Relaxed crystal structures

Ca2Au3In4Si2 (Cmmm), relaxed in r2SCAN:
{"group": "Cmmm", "cell": {"a": 4.332, "b": 25.831, "c": 4.474}, "sites": [["Ca", "4i", 0, 0.1828, 0], ["Au", "2a", 0, 0, 0], ["Au", "4j", 0, 0.3635, 0.5], ["In", "4i", 0, 0.4306, 0], ["In", "4j", 0, 0.0665, 0.5], ["Si", "4j", 0, 0.2709, 0.5]]}

SmAgIn2 (I4/mmm), relaxed in r2SCAN:
{"group": "I4/mmm", "cell": {"a": 4.734, "c": 16.876}, "sites": [["Sm", "4e", 0, 0, 0.1307], ["Ag", "4d", 0, 0.5, 0.25], ["In", "4c", 0, 0.5, 0], ["In", "4e", 0, 0, 0.3544]]}

Zr4Os2In5 (P2/m), relaxed in r2SCAN:
{"group": "P2/m", "cell": {"a": 7.632, "b": 3.272, "c": 9.454, "beta": 93.8}, "sites": [["Zr", "2m", 0.2901, 0, 0.5606], ["Zr", "2m", 0.3172, 0, 0.1445], ["Os", "2n", 0.4186, 0.5, 0.3571], ["In", "1b", 0, 0.5, 0], ["In", "2n", 0.0394, 0.5, 0.3282], ["In", "2n", 0.3374, 0.5, 0.8573]]}

SmAgIn2 (P4/mmm), relaxed in r2SCAN:
{"group": "P4/mmm", "cell": {"a": 4.569, "c": 4.576}, "sites": [["Sm", "1a", 0, 0, 0], ["Ag", "1c", 0.5, 0.5, 0], ["In", "2e", 0, 0.5, 0.5]]}

SmAgIn2 (P4/mbm), relaxed in r2SCAN:
{"group": "P4/mbm", "cell": {"a": 6.45, "c": 4.613}, "sites": [["Sm", "2a", 0, 0, 0], ["Ag", "2d", 0, 0.5, 0], ["In", "4h", 0.2109, 0.7109, 0.5]]}

TaRh6In5 (Cmmm), relaxed in LDA:
{"group": "Cmmm", "cell": {"a": 4.281, "b": 12.797, "c": 6.892}, "sites": [["Ta", "2a", 0, 0, 0], ["Rh", "4l", 0, 0.5, 0.2351], ["Rh", "8n", 0, 0.163, 0.2444], ["In", "2d", 0, 0, 0.5], ["In", "4i", 0, 0.3321, 0], ["In", "4j", 0, 0.335, 0.5]]}

Zr4Os2In5 (Pbam), relaxed in r2SCAN:
{"group": "Pbam", "cell": {"a": 18.104, "b": 7.661, "c": 3.344}, "sites": [["In", "2a", 0, 0, 0], ["Zr", "4g", 0.2225, 0.285, 0], ["Zr", "4g", 0.4195, 0.1534, 0], ["Os", "4h", 0.3104, 0.072, 0.5], ["In", "4h", 0.5704, 0.1851, 0.5], ["In", "4h", 0.8449, 0.04, 0.5]]}

TaRh6In5 (P-3m1), relaxed in r2SCAN:
{"group": "P-3m1", "cell": {"a": 4.522, "c": 11.115}, "sites": [["Ta", "1a", 0, 0, 0], ["Rh", "2d", "1/3", "2/3", 0.075], ["Rh", "2c", 0, 0, 0.2409], ["Rh", "2d", "1/3", "2/3", 0.5822], ["In", "2d", "1/3", "2/3", 0.8319], ["In", "2d", "1/3", "2/3", 0.3327], ["In", "1b", 0, 0, 0.5]]}
